Relaxed structures: CaAg2GeS4

In CaAg2GeS4, a fraction x of the Ag atoms was replaced by Au. Every composition used one cell of 16 atoms with 4 of these sites, and the atoms and the lattice relaxed.

CaAg2GeS4 (I222), relaxed in PBEsol (VASP):
{"group": "I222", "cell": {"a": 6.764, "b": 6.936, "c": 7.142}, "sites": [["Ag", "4i", 0, 0, 0.2942], ["Ca", "2b", 0, 0.5, 0.5], ["Ge", "2d", 0, 0.5, 0], ["S", "8k", 0.1894, 0.3153, 0.8193]]}

Ca2Ag3AuGe2S8 (P2), unstable to distortion according to a learned potential, relaxed in PBEsol (VASP):
{"group": "P2", "cell": {"a": 6.753, "b": 7.135, "c": 7.066, "beta": 94.03}, "sites": [["Ag", "1a", 0, 0.2726, 0], ["Ag", "1d", 0.5, 0.2237, 0.5], ["Ag", "1d", 0.5, 0.8153, 0.5], ["Au", "1a", 0, 0.6775, 0], ["Ca", "1b", 0, 0.4987, 0.5], ["Ca", "1c", 0.5, 0.0005, 0], ["Ge", "1b", 0, 0.0041, 0.5], ["Ge", "1c", 0.5, 0.4986, 0], ["S", "2e", 0.1777, 0.1842, 0.3158], ["S", "2e", 0.2056, 0.8199, 0.6741], ["S", "2e", 0.3068, 0.6832, 0.169], ["S", "2e", 0.3141, 0.3173, 0.807]]}

CaAgAuGeS4 (C2), relaxed in r2SCAN (VASP):
{"group": "C2", "cell": {"a": 9.815, "b": 7.062, "c": 6.609, "beta": 126.41}, "sites": [["Ag", "2a", 0, 0.2907, 0], ["Au", "2a", 0, 0.7014, 0], ["Ca", "2b", 0, 0.9995, 0.5], ["Ge", "2b", 0, 0.5005, 0.5], ["S", "4c", 0.1562, 0.6909, 0.8409], ["S", "4c", 0.1627, 0.3131, 0.4588]]}

CaAgAuGeS4 (C2), relaxed in PBEsol (VASP):
{"group": "C2", "cell": {"a": 9.519, "b": 7.037, "c": 6.571, "beta": 127.22}, "sites": [["Ag", "2a", 0, 0.2916, 0], ["Au", "2a", 0, 0.6989, 0], ["Ca", "2b", 0, 0.9994, 0.5], ["Ge", "2b", 0, 0.5014, 0.5], ["S", "4c", 0.1641, 0.6915, 0.8481], ["S", "4c", 0.1698, 0.3128, 0.4628]]}

Ca2AgAu3Ge2S8 (P2), unstable to distortion according to a learned potential, relaxed in PBEsol (VASP):
{"group": "P2", "cell": {"a": 6.365, "b": 6.959, "c": 8.098, "beta": 92.06}, "sites": [["Ag", "1d", 0.5, 0.7886, 0.5], ["Au", "1a", 0, 0.2922, 0], ["Au", "1a", 0, 0.7119, 0], ["Au", "1d", 0.5, 0.2076, 0.5], ["Ca", "1b", 0, 0.4987, 0.5], ["Ca", "1c", 0.5, 0, 0], ["Ge", "1b", 0, 0.9968, 0.5], ["Ge", "1c", 0.5, 0.5024, 0], ["S", "2e", 0.1938, 0.1912, 0.3416], ["S", "2e", 0.1974, 0.8064, 0.6633], ["S", "2e", 0.2951, 0.3088, 0.8408], ["S", "2e", 0.308, 0.6945, 0.1607]]}

CaAu2GeS4 (I222), relaxed in PBEsol (VASP):
{"group": "I222", "cell": {"a": 6.26, "b": 6.937, "c": 8.36}, "sites": [["Au", "4g", 0, 0.2865, 0], ["Ca", "2b", 0, 0.5, 0.5], ["Ge", "2c", 0, 0, 0.5], ["S", "8k", 0.1981, 0.1938, 0.3427]]}
